Relaxed structures from a DFT study of Fe on Si's site at the 30° Shockley partial in Si (Fd-3m)

They can include metastable forms and reference structures, such as a clean host or a free molecule. Learned potentials proposed many of the starting structures, and made any amorphous part.

The defect in the dipole's cell (FeSi575, net moment 2 μB), relaxed in r2SCAN:
576
Lattice="20.5541 -18.8822 0.9265 19.5229 18.8822 -0.7957 0 0 15.3992" pbc="T T T"
Si 11.991 9.033 -0.316
Si 27.572 9.81 -0.27
Si 25.383 6.673 -0.165
Si 25.362 9.02 -0.181
Si 14.225 9.83 -0.215
Si 14.244 12.206 -0.208
Si 16.552 3.533 -0.079
Si 23.228 3.529 -0.057
Si 16.5 5.89 -0.15
Si 23.174 5.882 -0.117
Si 18.725 6.669 -0.119
Si 18.705 9.026 -0.14
Si 20.929 9.807 -0.134
Si 20.938 12.164 -0.112
Si 23.158 12.949 -0.135
Si 16.491 12.965 -0.131
Si 16.542 15.325 -0.07
Si 23.192 15.305 -0.074
Si 21.021 2.74 -0.036
Si 18.788 16.111 -0.035
Si 12.384 -0.413 0.143
Si 18.927 -0.398 0.088
Si 14.556 0.389 0.073
Si 21.137 0.386 0.072
Si 19.053 -2.752 0.187
Si 12.424 -2.781 0.266
Si 25.753 -2.751 0.278
Si 28.088 -6.662 0.416
Si 10.289 -6.039 0.432
Si 10.285 -3.73 0.434
Si 30.321 -5.84 0.518
Si 30.328 -3.451 0.471
Si 8.051 -6.737 0.551
Si 5.878 -2.776 0.666
Si 32.591 -2.702 0.812
Si 5.954 -0.395 0.841
Si 3.791 0.408 0.926
Si 39.506 -0.4 1.027
Si 37.298 0.401 1.055
Si 32.78 -0.352 1.211
Si 4.063 2.763 1.154
Si 6.332 3.529 1.24
Si 6.376 5.894 1.318
Si 33.101 3.609 1.418
Si 33.127 5.945 1.472
Si 8.625 6.647 1.52
Si 28.699 6.707 1.612
Si 28.689 9.047 1.631
Si 10.874 9.84 1.584
Si 9.188 -0.626 1.716
Si 10.951 2.693 1.682
Si 30.894 2.872 1.661
Si 13.136 5.881 1.683
Si 15.353 9.039 1.725
Si 13.175 3.517 1.766
Si 26.535 3.554 1.818
Si 19.843 5.882 1.816
Si 26.499 5.904 1.754
Si 15.366 6.675 1.756
Si 22.06 6.664 1.808
Si 22.037 9.017 1.789
Si 17.587 9.814 1.778
Si 24.253 9.8 1.753
Si 24.253 12.149 1.773
Si 17.602 12.174 1.797
Si 19.833 12.956 1.819
Si 17.682 2.745 1.87
Si 24.342 2.747 1.875
Si 19.899 3.526 1.879
Si 19.882 15.313 1.882
Si 22.109 16.107 1.872
Si 15.605 -0.4 2.047
Si 22.262 -0.401 2.008
Si 28.807 -0.38 2.017
Si 11.249 0.366 2.039
Si 17.813 0.392 2.013
Si 24.458 0.394 1.991
Si 17.949 -16.119 2.074
Si 20.179 -15.324 2.063
Si 20.233 -12.966 2.141
Si 20.179 -3.537 2.122
Si 15.729 -2.755 2.132
Si 22.396 -2.754 2.134
Si 15.816 -12.161 2.195
Si 22.464 -12.182 2.163
Si 15.82 -9.812 2.225
Si 22.483 -9.822 2.197
Si 18.035 -9.028 2.19
Si 24.716 -9.043 2.247
Si 18.015 -6.675 2.181
Si 24.706 -6.681 2.231
Si 13.572 -5.909 2.241
Si 20.232 -5.891 2.175
Si 13.53 -3.555 2.193
Si 26.9 -3.531 2.241
Si 11.387 -9.071 2.343
Si 26.937 -5.893 2.313
Si 9.171 -2.887 2.326
Si 29.122 -2.708 2.325
Si 30.875 0.612 2.27
Si 29.2 -9.853 2.407
Si 11.376 -6.732 2.367
Si 31.449 -6.66 2.471
Si 6.944 -5.962 2.495
Si 6.962 -3.622 2.541
Si 33.697 -5.899 2.648
Si 33.743 -3.535 2.712
Si 7.255 0.362 2.693
Si 36.009 -2.77 2.798
Si 2.707 -0.405 2.835
Si 0.513 0.4 2.871
Si 36.277 -0.414 2.997
Si 34.113 0.393 3.053
Si 7.476 2.704 3.148
Si 34.196 2.768 3.285
Si 32.026 6.719 3.417
Si 9.747 3.431 3.537
Si 9.752 5.823 3.48
Si 11.991 9.03 3.536
Si 29.79 3.719 3.55
Si 29.787 6.026 3.55
Si 11.987 6.649 3.582
Si 14.231 9.813 3.643
Si 27.582 9.809 3.584
Si 14.32 2.737 3.733
Si 27.652 2.774 3.738
Si 16.493 5.89 3.702
Si 23.18 5.885 3.735
Si 18.721 6.668 3.732
Si 25.39 6.68 3.686
Si 18.703 9.027 3.708
Si 25.366 9.029 3.67
Si 20.929 9.809 3.716
Si 14.255 12.179 3.657
Si 20.941 12.167 3.736
Si 16.496 12.954 3.728
Si 23.165 12.952 3.712
Si 21.025 2.743 3.817
Si 16.544 3.53 3.773
Si 23.232 3.531 3.797
Si 16.551 15.313 3.795
Si 23.211 15.31 3.771
Si 18.79 16.106 3.823
Si 18.958 -0.394 3.937
Si 21.161 0.391 3.929
Si 27.697 0.408 3.913
Si 21.271 -16.116 3.979
Si 16.88 -15.313 4.026
Si 23.514 -15.324 4.011
Si 19.059 -2.749 4.037
Si 12.232 -0.429 4.049
Si 25.527 -0.398 3.954
Si 14.447 0.387 3.955
Si 16.915 -12.957 4.101
Si 23.573 -12.964 4.09
Si 19.135 -12.172 4.077
Si 19.144 -9.816 4.111
Si 21.368 -9.034 4.119
Si 21.35 -6.677 4.108
Si 16.904 -5.892 4.107
Si 23.576 -5.898 4.14
Si 16.851 -3.539 4.058
Si 23.526 -3.541 4.081
Si 12.418 -2.776 4.124
Si 25.746 -2.746 4.128
Si 25.816 -12.189 4.16
Si 12.508 -9.833 4.241
Si 25.842 -9.821 4.186
Si 14.713 -9.029 4.16
Si 14.694 -6.68 4.155
Si 28.082 -9.041 4.305
Si 28.092 -6.661 4.261
Si 10.246 -5.917 4.29
Si 10.227 -3.556 4.298
Si 30.344 -3.451 4.303
Si 8.046 -6.727 4.405
Si 30.329 -5.839 4.358
Si 5.917 -2.799 4.51
Si 32.633 -2.735 4.635
Si 6.125 -0.434 4.629
Si 3.914 0.39 4.73
Si 30.942 0.611 4.727
Si 39.508 -0.408 4.923
Si 33.003 -0.402 4.958
Si 37.325 0.399 4.967
Si 4.079 2.753 4.994
Si 6.343 3.517 5.073
Si 33.138 3.617 5.235
Si 6.383 5.886 5.16
Si 33.142 5.953 5.314
Si 30.94 2.866 5.369
Si 8.629 6.645 5.365
Si 10.873 9.844 5.434
Si 10.923 2.679 5.547
Si 13.126 5.871 5.538
Si 28.696 6.729 5.51
Si 28.688 9.062 5.506
Si 13.159 3.502 5.621
Si 26.5 5.905 5.607
Si 15.359 6.666 5.612
Si 15.352 9.031 5.585
Si 22.036 9.018 5.639
Si 17.587 9.807 5.631
Si 24.251 9.802 5.604
Si 24.247 12.149 5.628
Si 17.685 2.748 5.718
Si 24.348 2.746 5.73
Si 19.9 3.529 5.728
Si 26.543 3.552 5.659
Si 19.844 5.884 5.665
Si 22.062 6.665 5.658
Si 17.607 12.167 5.652
Si 19.838 12.953 5.67
Si 19.891 15.311 5.733
Si 22.12 16.107 5.717
Si 29.01 -0.345 5.754
Si 17.836 0.395 5.843
Si 17.959 -16.115 5.932
Si 20.184 -15.317 5.92
Si 15.639 -0.399 5.857
Si 22.263 -0.399 5.885
Si 24.462 0.394 5.878
Si 20.236 -12.959 5.995
Si 15.828 -12.152 6.041
Si 22.466 -12.173 6.016
Si 22.487 -9.813 6.047
Si 18.04 -9.024 6.042
Si 18.016 -6.671 6.035
Si 20.233 -5.889 6.028
Si 13.537 -3.556 6.043
Si 20.18 -3.534 5.976
Si 15.735 -2.753 5.976
Si 22.397 -2.752 5.988
Si 11.092 0.347 5.989
Si 15.824 -9.804 6.075
Si 24.721 -9.033 6.099
Si 24.717 -6.669 6.079
Si 13.578 -5.908 6.085
Si 26.924 -3.509 6.081
Si 11.389 -9.066 6.171
Si 11.38 -6.73 6.171
Si 26.951 -5.878 6.157
Si 29.159 -2.684 6.155
Si 29.201 -9.854 6.255
Si 31.445 -6.654 6.323
Si 9.144 -2.877 6.304
Si 6.939 -5.969 6.358
Si 6.944 -3.629 6.424
Si 33.696 -5.908 6.501
Si 33.745 -3.547 6.564
Si 2.774 -0.405 6.646
Si 7.087 0.391 6.645
Si 36.004 -2.769 6.653
Si 0.582 0.399 6.702
Si 36.209 -0.405 6.876
Si 34.028 0.427 6.923
Si 9.14 -0.623 6.957
Si 7.446 2.722 7.018
Si 34.176 2.786 7.136
Si 9.744 5.83 7.334
Si 32.035 6.721 7.262
Si 9.731 3.441 7.394
Si 29.859 3.563 7.363
Si 29.836 5.915 7.384
Si 11.982 6.653 7.433
Si 11.99 9.034 7.386
Si 27.575 9.805 7.449
Si 25.384 6.677 7.534
Si 25.362 9.023 7.519
Si 14.228 9.821 7.499
Si 14.25 12.192 7.518
Si 14.332 2.737 7.58
Si 27.673 2.781 7.576
Si 16.551 3.535 7.623
Si 23.229 3.528 7.645
Si 16.498 5.892 7.553
Si 23.176 5.882 7.587
Si 18.724 6.67 7.583
Si 18.704 9.027 7.562
Si 20.929 9.808 7.568
Si 20.936 12.165 7.591
Si 16.496 12.956 7.577
Si 23.157 12.95 7.567
Si 16.553 15.314 7.646
Si 23.191 15.306 7.629
Si 27.896 0.443 7.71
Si 21.023 2.741 7.667
Si 18.797 16.108 7.673
Si 21.286 -16.115 7.827
Si 12.38 -0.413 7.843
Si 18.935 -0.395 7.801
Si 25.678 -0.387 7.778
Si 14.553 0.389 7.775
Si 21.147 0.388 7.795
Si 16.873 -15.313 7.879
Si 23.527 -15.324 7.854
Si 23.579 -12.964 7.936
Si 19.135 -12.17 7.929
Si 16.846 -3.535 7.91
Si 23.543 -3.53 7.928
Si 19.056 -2.748 7.89
Si 16.914 -12.956 7.951
Si 25.822 -12.193 8.005
Si 19.148 -9.813 7.962
Si 25.845 -9.823 8.033
Si 14.71 -9.031 8.011
Si 21.372 -9.029 7.97
Si 14.686 -6.681 8.008
Si 21.36 -6.671 7.958
Si 16.897 -5.889 7.96
Si 23.587 -5.889 7.989
Si 12.423 -2.781 7.967
Si 25.771 -2.74 7.972
Si 12.497 -9.816 8.09
Si 28.092 -6.659 8.11
Si 10.289 -6.038 8.135
Si 10.284 -3.729 8.135
Si 28.084 -9.04 8.153
Si 30.325 -5.829 8.211
Si 30.334 -3.434 8.156
Si 8.052 -6.74 8.261
Si 5.877 -2.776 8.368
Si 32.623 -2.747 8.481
Si 5.949 -0.394 8.544
Si 3.784 0.408 8.632
Si 32.967 -0.423 8.823
Si 39.551 -0.406 8.75
Si 37.361 0.397 8.794
Si 4.061 2.763 8.856
Si 6.33 3.529 8.94
Si 6.375 5.895 9.019
Si 33.135 3.615 9.105
Si 33.142 5.95 9.163
Si 8.625 6.65 9.22
Si 30.941 2.851 9.3
Si 28.722 6.671 9.339
Si 28.7 9.022 9.348
Si 10.873 9.85 9.284
Si 9.184 -0.626 9.414
Si 10.949 2.694 9.382
Si 13.134 5.882 9.384
Si 26.506 5.904 9.448
Si 15.353 9.037 9.436
Si 13.173 3.517 9.466
Si 26.543 3.558 9.494
Si 19.843 5.882 9.517
Si 15.365 6.673 9.461
Si 22.06 6.665 9.509
Si 22.037 9.018 9.49
Si 17.586 9.814 9.483
Si 24.253 9.8 9.454
Si 24.253 12.148 9.474
Si 17.602 12.174 9.507
Si 19.833 12.955 9.524
Si 17.682 2.745 9.571
Si 24.357 2.743 9.57
Si 19.899 3.527 9.579
Si 19.882 15.313 9.592
Si 22.109 16.108 9.577
Si 15.601 -0.401 9.748
Si 22.321 -0.395 9.715
Si 28.962 -0.35 9.724
Si 11.245 0.367 9.738
Si 17.808 0.392 9.715
Si 24.547 0.393 9.7
Si 31.102 0.58 9.743
Si 17.961 -16.116 9.78
Si 20.187 -15.32 9.767
Si 20.238 -12.962 9.844
Si 20.19 -3.531 9.823
Si 15.728 -2.755 9.833
Si 22.411 -2.749 9.835
Si 15.828 -12.154 9.894
Si 22.468 -12.177 9.864
Si 15.826 -9.807 9.924
Si 22.487 -9.817 9.897
Si 18.041 -9.023 9.89
Si 24.721 -9.037 9.947
Si 18.021 -6.67 9.881
Si 24.715 -6.673 9.929
Si 13.571 -5.91 9.943
Si 20.239 -5.886 9.875
Si 13.529 -3.556 9.894
Si 26.92 -3.52 9.933
Si 11.389 -9.072 10.047
Si 26.948 -5.885 10.008
Si 9.17 -2.886 10.026
Si 29.147 -2.698 10.032
Si 29.199 -9.848 10.107
Si 11.376 -6.733 10.07
Si 31.444 -6.647 10.175
Si 6.943 -5.961 10.2
Si 6.961 -3.621 10.243
Si 33.688 -5.879 10.363
Si 33.722 -3.505 10.433
Si 7.253 0.364 10.393
Si 36.003 -2.765 10.501
Si 2.712 -0.405 10.551
Si 0.519 0.399 10.599
Si 36.288 -0.415 10.716
Si 34.116 0.377 10.759
Si 7.476 2.705 10.848
Si 34.189 2.751 10.981
Si 32.032 6.698 11.116
Si 9.747 3.433 11.237
Si 9.752 5.825 11.179
Si 11.989 9.035 11.235
Si 29.838 3.578 11.264
Si 29.823 5.929 11.271
Si 11.986 6.652 11.281
Si 14.225 9.824 11.348
Si 27.586 9.8 11.287
Si 14.319 2.737 11.432
Si 27.641 2.797 11.423
Si 16.493 5.887 11.403
Si 23.183 5.882 11.431
Si 18.72 6.667 11.432
Si 25.394 6.674 11.382
Si 18.704 9.025 11.41
Si 25.368 9.023 11.368
Si 20.929 9.809 11.416
Si 14.244 12.197 11.366
Si 20.942 12.166 11.438
Si 16.488 12.962 11.433
Si 23.166 12.951 11.413
Si 21.031 2.742 11.513
Si 16.544 3.528 11.473
Si 23.239 3.528 11.49
Si 16.535 15.322 11.502
Si 23.213 15.309 11.473
Si 18.778 16.108 11.528
Si 18.965 -0.396 11.629
Si 21.173 0.389 11.616
Si 21.271 -16.116 11.685
Si 16.871 -15.316 11.728
Si 23.514 -15.323 11.715
Si 19.06 -2.751 11.735
Si 12.229 -0.43 11.748
Si 25.654 -0.399 11.671
Si 14.442 0.386 11.654
Si 27.853 0.466 11.655
Si 16.913 -12.962 11.802
Si 23.573 -12.963 11.792
Si 19.133 -12.172 11.779
Si 19.146 -9.815 11.812
Si 21.371 -9.03 11.819
Si 21.358 -6.672 11.808
Si 16.903 -5.896 11.807
Si 23.586 -5.89 11.84
Si 16.852 -3.542 11.757
Si 23.545 -3.531 11.781
Si 12.417 -2.777 11.824
Si 25.778 -2.749 11.833
Si 25.815 -12.188 11.861
Si 12.506 -9.848 11.942
Si 25.841 -9.821 11.886
Si 14.711 -9.039 11.861
Si 14.693 -6.688 11.855
Si 28.079 -9.04 12.005
Si 28.086 -6.66 11.963
Si 10.246 -5.919 11.991
Si 10.226 -3.557 11.998
Si 30.323 -3.45 12.019
Fe 30.443 0.604 12.025
Si 8.048 -6.733 12.106
Si 30.316 -5.837 12.066
Si 5.917 -2.795 12.21
Si 32.552 -2.622 12.31
Si 6.13 -0.432 12.332
Si 3.921 0.39 12.436
Si 32.643 -0.195 12.506
Si 39.481 -0.406 12.643
Si 37.287 0.4 12.697
Si 4.081 2.755 12.695
Si 6.345 3.519 12.774
Si 33.059 3.53 12.934
Si 6.384 5.888 12.86
Si 33.106 5.891 13.015
Si 30.891 2.601 13.141
Si 8.63 6.647 13.065
Si 10.873 9.847 13.134
Si 10.923 2.68 13.246
Si 13.126 5.871 13.236
Si 28.709 6.69 13.205
Si 28.695 9.035 13.199
Si 13.159 3.502 13.319
Si 26.5 5.9 13.307
Si 15.359 6.665 13.31
Si 15.352 9.03 13.281
Si 22.037 9.016 13.336
Si 17.586 9.809 13.33
Si 24.252 9.797 13.302
Si 24.249 12.145 13.326
Si 17.606 12.169 13.35
Si 17.686 2.745 13.415
Si 24.35 2.744 13.426
Si 19.902 3.527 13.424
Si 26.543 3.551 13.367
Si 19.845 5.882 13.363
Si 22.062 6.663 13.353
Si 19.837 12.954 13.369
Si 19.888 15.312 13.431
Si 22.118 16.107 13.416
Si 17.834 0.393 13.533
Si 17.945 -16.114 13.637
Si 20.175 -15.318 13.623
Si 15.637 -0.401 13.551
Si 22.273 -0.403 13.563
Si 24.479 0.391 13.552
Si 20.233 -12.96 13.697
Si 15.799 -12.19 13.742
Si 22.464 -12.172 13.717
Si 22.488 -9.811 13.748
Si 18.027 -9.039 13.741
Si 18.01 -6.683 13.734
Si 20.229 -5.896 13.726
Si 13.536 -3.559 13.741
Si 20.179 -3.539 13.672
Si 15.733 -2.756 13.673
Si 22.398 -2.756 13.683
Si 29.107 -0.259 13.66
Si 11.094 0.347 13.689
Si 15.809 -9.832 13.775
Si 24.723 -9.029 13.799
Si 24.722 -6.662 13.782
Si 13.576 -5.913 13.784
Si 26.94 -3.492 13.796
Si 11.388 -9.076 13.869
Si 11.38 -6.737 13.869
Si 26.959 -5.868 13.863
Si 29.179 -2.648 13.887
Si 29.2 -9.851 13.955
Si 31.438 -6.651 14.023
Si 9.145 -2.876 14.003
Si 6.938 -5.965 14.052
Si 6.945 -3.626 14.121
Si 33.67 -5.849 14.189
Si 33.692 -3.46 14.249
Si 35.966 -2.745 14.348
Si 2.773 -0.405 14.347
Si 7.094 0.392 14.345
Si 0.578 0.398 14.403
Si 36.042 -0.374 14.555
Si 33.786 0.443 14.592
Si 9.145 -0.623 14.659
Si 7.448 2.723 14.718
Si 34.134 2.777 14.848
Si 9.745 5.831 15.033
Si 32.021 6.699 14.962
Si 9.733 3.442 15.093
Si 29.845 3.51 15.08
Si 29.827 5.88 15.091
Si 11.984 6.652 15.131
Si 14.333 2.736 15.278
Si 27.645 2.771 15.298
Si 27.777 0.424 15.447
Si 21.284 -16.116 15.525
Si 25.591 -0.403 15.49
Si 16.843 -15.325 15.579
Si 23.525 -15.324 15.553
Si 23.578 -12.965 15.635
Si 19.122 -12.179 15.628
Si 16.843 -3.539 15.607
Si 23.53 -3.541 15.628
Si 16.899 -12.969 15.653
Si 25.821 -12.194 15.705
Si 19.14 -9.822 15.661
Si 25.843 -9.825 15.733
Si 14.703 -9.042 15.71
Si 21.365 -9.036 15.669
Si 14.682 -6.69 15.706
Si 21.352 -6.679 15.657
Si 16.893 -5.895 15.657
Si 23.578 -5.897 15.689
Si 12.491 -9.833 15.788
Si 28.082 -9.043 15.854
